Relaxed structures from a DFT study of BC adsorbed on Al/Sc-terminated Al3Sc(111)

They can include metastable forms and reference structures, such as a clean host or a free molecule. Learned potentials proposed many of the starting structures, and made any amorphous part.

A slab (Al48BCSc16), relaxed in rev-vdW-DF2 with the first 32 atoms held:
66
Lattice="11.5808 0 0 -5.7904 10.0292 0 0 0 22.5" pbc="T T F"
Sc 0 0 6
Al 2.895 0 6
Sc 5.79 0 6
Al 8.686 0 6
Al -1.448 2.507 6
Al 1.448 2.507 6
Al 4.343 2.507 6
Al 7.238 2.507 6
Sc -2.895 5.015 6
Al 0 5.015 6
Sc 2.895 5.015 6
Al 5.79 5.015 6
Al -4.343 7.522 6
Al -1.448 7.522 6
Al 1.448 7.522 6
Al 4.343 7.522 6
Al 1.448 0.836 8.364
Al 4.343 0.836 8.364
Al 7.238 0.836 8.364
Al 10.133 0.836 8.364
Sc 0 3.343 8.364
Al 2.895 3.343 8.364
Sc 5.79 3.343 8.364
Al 8.686 3.343 8.364
Al -1.448 5.85 8.364
Al 1.448 5.85 8.364
Al 4.343 5.85 8.364
Al 7.238 5.85 8.364
Sc -2.895 8.358 8.364
Al 0 8.358 8.364
Sc 2.895 8.358 8.364
Al 5.79 8.358 8.364
Al 0.003 1.678 10.736
Sc 2.892 1.67 10.738
Al 5.778 1.685 10.742
Al -1.434 4.196 10.737
Al 7.212 4.195 10.74
Sc -0.005 6.697 10.685
Sc 5.791 6.693 10.681
Al 1.448 9.181 10.735
Al 4.336 9.18 10.735
Al 1.413 4.162 10.781
Al 4.372 4.159 10.778
Al -2.901 6.709 10.781
Al 2.891 6.732 10.782
Al -4.324 9.176 10.772
Al -1.478 9.177 10.775
Sc 8.681 1.688 10.948
Sc 2.894 5.001 13.04
Sc 5.824 0.005 13.064
Sc 11.535 0.007 13.067
Sc 8.682 4.94 13.119
Al 2.889 9.514 13.137
Al -1.052 2.714 13.165
Al 6.845 2.707 13.164
Al 0.053 5.116 13.227
Al 5.721 5.109 13.229
Al -4.324 7.547 13.249
Al 1.537 2.471 13.314
Al 4.258 2.485 13.326
Al 1.372 7.437 13.284
Al 4.419 7.435 13.268
Al -1.481 7.545 13.254
Al -2.906 9.972 13.26
B 8.699 1.424 13.73
C 8.687 2.866 13.817

A slab (Al48BCSc16), relaxed in rev-vdW-DF2 with the first 32 atoms held:
66
Lattice="11.5808 0 0 -5.7904 10.0292 0 0 0 22.5" pbc="T T F"
Sc 0 0 6
Al 2.895 0 6
Sc 5.79 0 6
Al 8.686 0 6
Al -1.448 2.507 6
Al 1.448 2.507 6
Al 4.343 2.507 6
Al 7.238 2.507 6
Sc -2.895 5.015 6
Al 0 5.015 6
Sc 2.895 5.015 6
Al 5.79 5.015 6
Al -4.343 7.522 6
Al -1.448 7.522 6
Al 1.448 7.522 6
Al 4.343 7.522 6
Al 1.448 0.836 8.364
Al 4.343 0.836 8.364
Al 7.238 0.836 8.364
Al 10.133 0.836 8.364
Sc 0 3.343 8.364
Al 2.895 3.343 8.364
Sc 5.79 3.343 8.364
Al 8.686 3.343 8.364
Al -1.448 5.85 8.364
Al 1.448 5.85 8.364
Al 4.343 5.85 8.364
Al 7.238 5.85 8.364
Sc -2.895 8.358 8.364
Al 0 8.358 8.364
Sc 2.895 8.358 8.364
Al 5.79 8.358 8.364
Sc 2.89 1.682 10.685
Sc 8.686 1.679 10.681
Al 4.343 4.167 10.736
Al 7.232 4.166 10.735
Al -2.893 6.693 10.737
Sc -0.003 6.685 10.738
Al 2.883 6.7 10.742
Al -4.33 9.21 10.737
Al 4.317 9.21 10.739
Al -0.006 1.695 10.781
Al 5.786 1.717 10.782
Al -1.429 4.162 10.772
Al 1.418 4.163 10.776
Al -1.482 9.177 10.781
Al 1.477 9.173 10.778
Sc 5.785 6.704 10.946
Sc -0.002 10.017 13.04
Al 5.785 4.501 13.136
Sc 2.93 5.021 13.064
Sc 8.641 5.021 13.067
Sc 5.786 9.956 13.119
Al 2.948 0.101 13.226
Al 8.615 0.096 13.23
Al -1.429 2.534 13.248
Al -3.95 7.728 13.166
Al 3.949 7.724 13.162
Al 4.268 2.424 13.284
Al 7.313 2.421 13.267
Al 1.415 2.532 13.253
Al -0.01 4.959 13.26
Al -1.36 7.487 13.313
Al 1.362 7.5 13.326
B 5.799 6.44 13.733
C 5.789 7.882 13.821

A slab (Al48BCSc16), relaxed in rev-vdW-DF2 with the first 32 atoms held:
66
Lattice="11.5808 0 0 -5.7904 10.0292 0 0 0 22.5" pbc="T T F"
Sc 0 0 6
Al 2.895 0 6
Sc 5.79 0 6
Al 8.686 0 6
Al -1.448 2.507 6
Al 1.448 2.507 6
Al 4.343 2.507 6
Al 7.238 2.507 6
Sc -2.895 5.015 6
Al 0 5.015 6
Sc 2.895 5.015 6
Al 5.79 5.015 6
Al -4.343 7.522 6
Al -1.448 7.522 6
Al 1.448 7.522 6
Al 4.343 7.522 6
Al 1.448 0.836 8.364
Al 4.343 0.836 8.364
Al 7.238 0.836 8.364
Al 10.133 0.836 8.364
Sc 0 3.343 8.364
Al 2.895 3.343 8.364
Sc 5.79 3.343 8.364
Al 8.686 3.343 8.364
Al -1.448 5.85 8.364
Al 1.448 5.85 8.364
Al 4.343 5.85 8.364
Al 7.238 5.85 8.364
Sc -2.895 8.358 8.364
Al 0 8.358 8.364
Sc 2.895 8.358 8.364
Al 5.79 8.358 8.364
Sc 2.889 1.667 10.73
Al 5.783 1.667 10.71
Sc 8.682 1.668 10.729
Sc -0.005 6.688 10.712
Sc 5.783 6.683 10.738
Al -0.005 1.716 10.775
Al -1.427 4.175 10.772
Al 1.418 4.174 10.776
Al 4.358 4.17 10.768
Al 7.21 4.169 10.768
Al -2.891 6.727 10.771
Al 2.88 6.727 10.774
Al -4.328 9.173 10.76
Al -1.463 9.176 10.77
Al 1.449 9.177 10.763
Al 4.319 9.176 10.76
Sc -0.004 0.017 13.053
Al 4.138 2.469 13.132
Al 7.433 2.467 13.129
Sc -2.896 5.043 13.072
Sc 2.894 5.043 13.076
Sc 5.785 0.096 13.168
Al -2.942 9.956 13.177
Al 2.934 9.951 13.157
Al -1.396 2.563 13.282
Al 1.389 2.553 13.289
Al -0.008 5.03 13.263
Al 5.788 5.309 13.275
Al -1.448 7.543 13.272
Al 1.444 7.546 13.268
Al -4.278 7.578 13.261
Al 4.275 7.58 13.263
C 5.786 2.059 14.212
B 5.781 3.496 14.289
